Relaxed surfaces of Ac6OsO12 (R-3)

Miller indices refer to the conventional cell with roughly a = 10.7 Å, c = 10.3 Å. A slab's termination, or an adsorbate's site, needn't be the most stable one. Unless it was free, the lattice is the bulk crystal's, which may come from another functional.

A (21-31) slab (24 Ac, 48 O and 4 Os atoms, net moment 8 μB), relaxed in r2SCAN:
76
Lattice="7.0192 0 0 -3.0347 14.4017 0 0 0 28.4295" pbc="T T F"
O 3.97 2.181 8.2
O 0.267 0.247 8.312
O 0.605 12.272 8.364
O 0.241 4.178 8.51
Ac 1.678 2.178 8.827
Ac 4.896 0.008 8.905
O -0.159 8.573 8.923
O 4.639 10.059 9.028
Ac 1.918 10.515 9.122
Ac 1.272 6.145 9.266
Ac -1.671 12.723 9.256
Ac 5.113 3.849 9.506
Os 5.154 8.367 9.583
O 3.271 7.898 9.671
O -1.371 6.51 9.904
O 2.763 4.325 9.952
O 2.941 12.462 10.008
O 2.645 0.285 10.156
O 5.674 1.681 10.898
O 5.088 8.668 11.435
O 1.468 10.362 11.419
O 1.308 6.242 11.607
O -1.775 12.434 11.715
O 5.375 4.05 12.116
Ac 2.584 8.337 12.345
O 0.755 2.604 12.433
Ac 2.757 4.319 12.467
Ac 2.889 12.341 12.524
Ac 2.206 0.142 12.579
Ac -0.921 6.478 12.616
Os 5.965 2.179 12.681
Ac -0.676 10.568 12.797
O 4.048 1.913 13.093
O 6.549 0.351 13.173
O 3.734 6.462 13.354
O 0.631 12.598 13.359
O 0.444 8.444 13.533
O 3.817 10.128 13.824
O 6.087 2.594 14.605
O 2.442 4.278 14.896
O 2.254 0.124 15.07
O -0.849 6.26 15.075
O -1.163 10.809 15.337
O 3.356 12.371 15.256
Ac 3.561 2.154 15.633
Os 3.939 10.543 15.748
Ac 3.807 6.244 15.814
Ac -0.004 0.381 15.905
Ac 0.68 12.58 15.85
Ac 0.128 8.403 15.963
O 2.13 10.118 15.996
Ac 0.301 4.385 16.084
O 4.529 8.672 16.314
O 4.66 0.287 16.715
O 1.577 6.48 16.822
O 1.417 2.36 17.011
O 4.817 4.054 16.994
O 4.23 11.041 17.531
O 0.24 12.437 18.273
O 6.963 0.26 18.421
O 4.256 6.212 18.525
O 0.122 8.397 18.477
Os 4.75 4.355 18.847
O -0.385 4.824 18.758
Ac 4.791 8.873 18.923
Ac 4.556 -0.001 19.174
Ac 1.613 6.577 19.163
Ac 0.967 2.207 19.308
O 5.266 2.663 19.401
O 3.045 4.149 19.507
Ac -2.011 12.714 19.525
Ac 1.207 10.544 19.603
O 2.644 8.544 19.919
O 2.28 0.45 20.066
O 2.618 12.475 20.118
O -1.085 10.541 20.229

A (0001) slab (18 Ac, 36 O and 3 Os atoms, net moment 6 μB), relaxed in r2SCAN:
57
Lattice="10.5989 0 0 -5.298 9.2556 0 0 0 24.7499" pbc="T T F"
O 4.19 8.085 8.121
O -3.711 8.914 8.142
O -0.512 1.563 8.163
O 6.078 1.046 8.35
O 3.228 3.394 8.338
O 6.695 4.721 8.286
Ac 4.484 5.369 8.848
Ac 3.764 1.16 8.908
Ac 7.739 2.657 8.851
Os -5.274 9.222 9.058
Ac 0.914 3.626 9.15
Ac -2.539 6.591 9.17
Ac 1.73 8.187 9.18
O -1.336 4.453 9.586
O 2.152 5.818 9.554
O -0.732 8.169 9.576
O 5.82 7.524 10.112
O 1.18 1.195 10.179
O 9.129 0.316 10.258
O 4.197 1.748 11.331
O 7.003 2.695 11.306
O 4.782 4.658 11.274
O 0.845 3.957 11.542
O -2.228 6.522 11.562
O 1.505 7.953 11.555
Ac 2.469 5.661 12.125
Ac -1.605 4.243 12.175
Ac -0.777 8.496 12.203
Os 5.327 3.055 12.375
Ac 6.134 6.869 12.547
Ac 8.186 0.449 12.625
Ac 1.661 1.867 12.575
O -0.789 2.153 13.208
O 3.852 7.413 13.195
O -3.014 8.844 13.188
O 3.651 3.416 13.444
O 6.458 4.362 13.418
O 5.873 1.452 13.476
O 1.526 5.794 14.492
O -1.124 4.915 14.571
O -0.463 7.842 14.638
O 8.503 0.292 15.196
O 1.392 1.657 15.164
O 6.089 7.197 15.174
Ac -0.858 2.484 15.599
Ac 3.626 7.179 15.57
Ac -2.703 8.775 15.58
Os 0.032 6.144 15.692
Ac 6.891 4.95 15.842
Ac 6.171 0.742 15.902
Ac 2.916 3.454 15.899
O 7.426 2.716 16.412
O 4.576 5.064 16.4
O 3.96 1.39 16.464
O 0.568 4.548 16.587
O -1.531 6.451 16.608
O 1.167 7.281 16.629

A (10-10) slab (24 Ac, 48 O and 4 Os atoms, net moment 8 μB), relaxed in r2SCAN:
76
Lattice="10.2331 0 0 -0.0213 10.5989 0 0 0 27.9552" pbc="T T F"
O 7.194 4.522 8.041
O 4.102 1.654 8.148
Ac 6.363 1.665 8.083
O 0.902 9.937 8.325
O 5.817 9.981 8.277
Ac 3.344 9.918 8.695
Ac 0.239 7.739 8.922
O 2.613 7.663 9.054
O 7.982 6.726 9.369
Os 6.902 5.187 9.641
O 0.884 3.124 9.772
O 7.565 0.888 9.973
Ac 10.159 0.885 9.969
Ac 3.248 2.862 10.01
O 5.81 3.527 9.954
O 5.565 6.278 10.203
Ac 6.918 9 10.219
O 9.416 9.153 10.575
O 2.354 0.552 10.83
O 7.883 4.681 11.105
O 0.76 6.755 11.091
O 4.441 9.527 11.205
Ac 3.231 7.004 11.265
O 2.68 4.603 11.574
Ac 0.222 4.443 11.697
O 9.454 2.164 12.044
Ac 6.95 2.305 11.98
O 4.455 1.621 12.112
Os 3.373 10.593 12.461
O 7.393 8.439 12.627
Ac 10.001 8.198 12.795
O 2.287 9.021 12.786
Ac 6.753 6.152 13.321
O 4.272 6.155 13.419
O 2.36 1.128 13.663
Ac 3.613 3.724 13.662
O 6.111 3.873 13.704
O 9.215 5.862 13.888
O 4.431 10.038 14.067
O 7.556 1.429 14.251
Ac 10.055 1.578 14.293
O 1.075 4.174 14.292
O 9.374 9.746 14.536
Ac 6.893 9.749 14.634
O 1.126 6.88 15.169
Ac 3.645 7.703 15.16
O 6.253 7.461 15.328
Os 0.04 5.308 15.494
O 9.212 3.681 15.843
O 4.214 3.138 15.912
Ac 6.717 2.997 15.976
Ac 3.213 0.859 16.258
O 0.754 0.699 16.381
O 9.205 6.374 16.75
Ac 0.182 8.897 16.69
O 5.784 0.621 16.85
O 2.653 9.146 16.864
O 1.08 4.75 17.125
O 4.231 6.748 17.38
Ac 6.728 6.901 17.736
O 8.081 9.622 17.752
Ac 0.186 2.44 17.945
O 7.857 1.775 18.001
Ac 3.509 4.417 17.986
O 6.102 4.414 17.983
O 2.55 2.178 18.184
Os 6.765 0.115 18.314
O 5.664 9.175 18.586
O 0.8 8.237 18.901
Ac 3.174 8.162 19.033
Ac 0.069 5.983 19.26
O 2.511 5.964 19.631
O 7.829 5.92 19.678
O 9.566 3.648 19.807
O 6.473 0.78 19.914
Ac 7.305 3.637 19.873
